Relaxed structures: Fm-3m Ar(100) on P-3m1 MgAl2C2(10-11)

8 cells of Ar(100) on 5 of MgAl2C2(10-11), with [01-3] along [1-10-1]; the film is strained by +2.8% and −1.4% in the plane and −0.9% along its normal. The learned potential PET-MAD placed the film on the substrate, for up to three pairs of terminations. DFT then relaxed up to 6 Å on each side of the interface, with the rest of the substrate held and the rest of the film rigid, and the same atoms of each slab alone.

The interface (Al70Ar56C70Mg35), relaxed in r2SCAN+rVV10:
231
Lattice="-5.0493 -6.4559 0 11.7818 -6.4559 0 0 0 50.4" pbc="T T F"
Al 3.363 -10.642 7.155
Al 6.73 -10.642 7.155
Al -1.686 -4.186 7.155
Al 1.68 -4.186 7.155
Al 5.046 -4.186 7.155
C 1.682 -9.737 7.595
C 5.048 -9.737 7.595
C 8.414 -9.737 7.595
C -0.001 -3.281 7.595
C 3.365 -3.281 7.595
Mg 0.002 -7.785 7.731
Mg 3.369 -7.785 7.731
Mg 6.735 -7.785 7.731
Mg 10.101 -7.785 7.731
Mg 1.685 -1.329 7.731
C 6.731 -12.511 7.969
C -1.685 -6.055 7.969
C 1.682 -6.055 7.969
C 5.048 -6.055 7.969
C 8.414 -6.055 7.969
Al 5.047 -11.737 8.678
Al -3.369 -5.281 8.678
Al -0.003 -5.281 8.678
Al 3.364 -5.281 8.678
Al 6.73 -5.281 8.678
Al 1.683 -9.259 9.555
Al 5.049 -9.259 9.555
Al 8.415 -9.259 9.555
Al 0 -2.803 9.555
Al 3.366 -2.803 9.555
C 0 -8.408 10.234
C 3.366 -8.408 10.234
C 6.733 -8.408 10.234
C 10.099 -8.408 10.234
C 1.683 -1.952 10.234
Mg -1.684 -6.582 10.44
Mg 1.682 -6.582 10.44
Mg 5.048 -6.582 10.44
Mg 8.414 -6.582 10.44
Mg -0.001 -0.126 10.44
C 5.05 -11.222 10.612
C -3.366 -4.766 10.612
C 0 -4.766 10.612
C 3.366 -4.766 10.612
C 6.733 -4.766 10.612
Al 3.366 -10.354 11.235
Al 6.732 -10.354 11.235
Al -1.684 -3.898 11.235
Al 1.683 -3.898 11.235
Al 5.049 -3.898 11.235
Al 0 -7.944 12.192
Al 3.366 -7.944 12.192
Al 6.732 -7.944 12.192
Al 10.099 -7.944 12.192
Al 1.683 -1.488 12.192
C -1.683 -7.09 12.849
C 1.683 -7.09 12.849
C 5.049 -7.09 12.849
C 8.415 -7.09 12.849
C 0 -0.635 12.849
Mg 5.049 -11.722 13.015
Mg -3.366 -5.266 13.015
Mg 0 -5.266 13.015
Mg 3.366 -5.266 13.015
Mg 6.732 -5.266 13.015
C 3.366 -9.896 13.18
C 6.732 -9.896 13.18
C -1.683 -3.441 13.18
C 1.683 -3.441 13.18
C 5.049 -3.441 13.18
Al 1.683 -9.043 13.837
Al 5.049 -9.043 13.837
Al 8.415 -9.043 13.837
Al 0 -2.587 13.837
Al 3.366 -2.587 13.837
Al -1.683 -6.627 14.793
Al 1.683 -6.627 14.793
Al 5.049 -6.627 14.793
Al 8.415 -6.627 14.793
Al 0 -0.171 14.793
C -3.366 -5.774 15.45
C 0 -5.774 15.45
C 3.366 -5.774 15.45
C 6.732 -5.774 15.45
C 10.099 -5.774 15.45
Mg 3.366 -10.405 15.616
Mg 6.732 -10.405 15.616
Mg -1.683 -3.949 15.616
Mg 1.683 -3.949 15.616
Mg 5.049 -3.949 15.616
C 1.683 -8.58 15.781
C 5.049 -8.58 15.781
C 8.415 -8.58 15.781
C 0 -2.124 15.781
C 3.366 -2.124 15.781
Al 0 -7.727 16.439
Al 3.366 -7.727 16.439
Al 6.732 -7.727 16.439
Al 10.099 -7.727 16.439
Al 1.683 -1.271 16.439
Al 5.049 -11.767 17.394
Al -3.366 -5.311 17.394
Al 0 -5.311 17.394
Al 3.366 -5.311 17.394
Al 6.732 -5.311 17.394
C 3.366 -10.914 18.051
C 6.732 -10.914 18.051
C -1.683 -4.458 18.051
C 1.683 -4.458 18.051
C 5.049 -4.458 18.051
Mg 1.683 -9.089 18.217
Mg 5.049 -9.089 18.217
Mg 8.415 -9.089 18.217
Mg 0 -2.633 18.217
Mg 3.366 -2.633 18.217
C -3.366 -7.264 18.382
C 0 -7.264 18.382
C 3.366 -7.264 18.382
C 6.732 -7.264 18.382
C 10.099 -7.264 18.382
Al 6.732 -12.86 19.039
Al -1.683 -6.404 19.04
Al 1.683 -6.404 19.04
Al 5.05 -6.404 19.039
Al 8.416 -6.405 19.039
Al 3.368 -10.453 19.996
Al 6.733 -10.453 19.997
Al -1.683 -3.997 19.997
Al 1.683 -3.997 19.997
Al 5.05 -3.996 19.997
C 1.685 -9.595 20.628
C 5.05 -9.595 20.631
C 8.416 -9.595 20.631
C 0 -3.139 20.631
C 3.366 -3.139 20.629
Mg 0 -7.769 20.796
Mg 3.368 -7.769 20.794
Mg 6.733 -7.771 20.795
Mg 10.099 -7.769 20.794
Mg 1.683 -1.313 20.796
C 6.733 -12.396 20.996
C -1.683 -5.94 20.996
C 1.683 -5.939 20.996
C 5.049 -5.94 20.996
C 8.416 -5.941 20.996
Al 5.05 -11.55 21.671
Al -3.366 -5.093 21.671
Al 0 -5.092 21.672
Al 3.366 -5.092 21.67
Al 6.734 -5.094 21.668
Al 1.685 -9.077 22.556
Al 5.05 -9.08 22.561
Al 8.417 -9.079 22.562
Al 0 -2.621 22.56
Al 3.367 -2.62 22.558
C 0.002 -8.296 23.256
C 3.367 -8.297 23.26
C 6.733 -8.298 23.262
C 10.1 -8.297 23.263
C 1.684 -1.841 23.259
Mg -1.683 -6.575 23.475
Mg 1.681 -6.575 23.476
Mg 5.05 -6.574 23.472
Mg 8.417 -6.575 23.476
Mg 0.004 -0.12 23.479
C 5.049 -11.07 23.636
C -3.365 -4.616 23.635
C 0.002 -4.616 23.639
C 3.367 -4.613 23.634
C 6.734 -4.616 23.632
Al 3.365 -10.168 24.076
Al 6.734 -10.168 24.076
Al -1.681 -3.712 24.078
Al 1.685 -3.71 24.072
Al 5.053 -3.711 24.066
Ar -1.482 -6.876 26.823
Ar 2.083 -6.732 26.767
Ar 8.017 -6.699 26.85
Ar 11.642 -6.501 26.852
Ar 5.038 -8.712 27.084
Ar 1.37 -3.233 27.338
Ar 5.439 -3.603 27.379
Ar -2.38 -3.518 27.445
Ar 3.366 -10.858 29.553
Ar 5.13 -6.294 29.829
Ar -3.315 -6.339 29.915
Ar 6.845 -9.543 30
Ar 10.073 -7.639 29.968
Ar 1.643 -7.783 30.059
Ar -0.105 -4.622 30.086
Ar 3.396 -3.042 30.162
Ar 5.897 -11.877 32.597
Ar 4.214 -8.649 32.597
Ar -0.835 -7.036 32.597
Ar 7.58 -7.035 32.597
Ar 2.531 -5.421 32.597
Ar -2.518 -3.808 32.597
Ar 5.897 -3.808 32.597
Ar 0.848 -2.194 32.597
Ar 6.739 -9.457 35.16
Ar 1.689 -7.842 35.16
Ar 10.105 -7.843 35.16
Ar -3.36 -6.229 35.16
Ar 5.056 -6.229 35.16
Ar 0.006 -4.615 35.16
Ar 8.422 -4.615 35.16
Ar 3.373 -3.001 35.16
Ar 5.897 -11.877 37.724
Ar 4.214 -8.649 37.724
Ar -0.835 -7.036 37.724
Ar 7.58 -7.035 37.724
Ar 2.531 -5.421 37.724
Ar -2.518 -3.808 37.724
Ar 5.897 -3.808 37.724
Ar 0.848 -2.194 37.724
Ar 6.723 -9.473 40.421
Ar 1.674 -7.859 40.421
Ar 10.089 -7.859 40.421
Ar -3.376 -6.245 40.421
Ar 5.04 -6.245 40.421
Ar -0.01 -4.631 40.421
Ar 8.406 -4.631 40.421
Ar 3.357 -3.017 40.421
Ar 5.868 -11.898 43.14
Ar 4.184 -8.67 43.14
Ar -0.865 -7.056 43.14
Ar 7.551 -7.056 43.14
Ar 2.501 -5.442 43.14
Ar -2.548 -3.828 43.14
Ar 5.868 -3.828 43.14
Ar 0.818 -2.214 43.14

The strained slab of Fm-3m Ar(100) alone (Ar56), relaxed in r2SCAN+rVV10:
56
Lattice="-5.0493 -6.4559 0 11.7818 -6.4559 0 0 0 30.24" pbc="T T F"
Ar 5.915 -11.904 7.15
Ar 4.228 -8.67 7.15
Ar -0.823 -7.052 7.148
Ar 2.563 -5.445 7.147
Ar 5.929 -3.838 7.146
Ar 0.879 -2.227 7.149
Ar 7.601 -7.065 7.151
Ar -2.49 -3.835 7.151
Ar 3.416 -11.089 9.87
Ar 6.783 -9.475 9.863
Ar 1.73 -7.859 9.872
Ar 10.148 -7.864 9.865
Ar 5.1 -6.253 9.868
Ar -3.316 -6.25 9.866
Ar 0.051 -4.637 9.868
Ar 3.414 -3.017 9.871
Ar 5.968 -11.878 12.551
Ar 4.285 -8.65 12.551
Ar -0.764 -7.036 12.551
Ar 7.651 -7.036 12.551
Ar 2.602 -5.422 12.551
Ar -2.447 -3.808 12.551
Ar 5.968 -3.808 12.551
Ar 0.919 -2.194 12.551
Ar 3.444 -11.071 15.114
Ar 6.81 -9.457 15.114
Ar 1.761 -7.843 15.114
Ar 10.176 -7.843 15.114
Ar -3.289 -6.229 15.114
Ar 5.127 -6.229 15.114
Ar 0.077 -4.615 15.114
Ar 3.444 -3.001 15.114
Ar 5.968 -11.878 17.678
Ar 4.285 -8.65 17.678
Ar -0.764 -7.036 17.678
Ar 7.651 -7.036 17.678
Ar 2.602 -5.422 17.678
Ar -2.447 -3.808 17.678
Ar 5.968 -3.808 17.678
Ar 0.919 -2.194 17.678
Ar 3.428 -11.088 20.375
Ar 6.794 -9.474 20.375
Ar 1.745 -7.86 20.375
Ar 10.16 -7.86 20.375
Ar -3.304 -6.246 20.375
Ar 5.111 -6.246 20.375
Ar 0.062 -4.632 20.375
Ar 3.428 -3.018 20.375
Ar 5.939 -11.898 23.094
Ar 4.256 -8.67 23.094
Ar -0.794 -7.056 23.094
Ar 7.622 -7.056 23.094
Ar 2.573 -5.442 23.094
Ar -2.477 -3.828 23.094
Ar 5.939 -3.828 23.094
Ar 0.889 -2.214 23.094
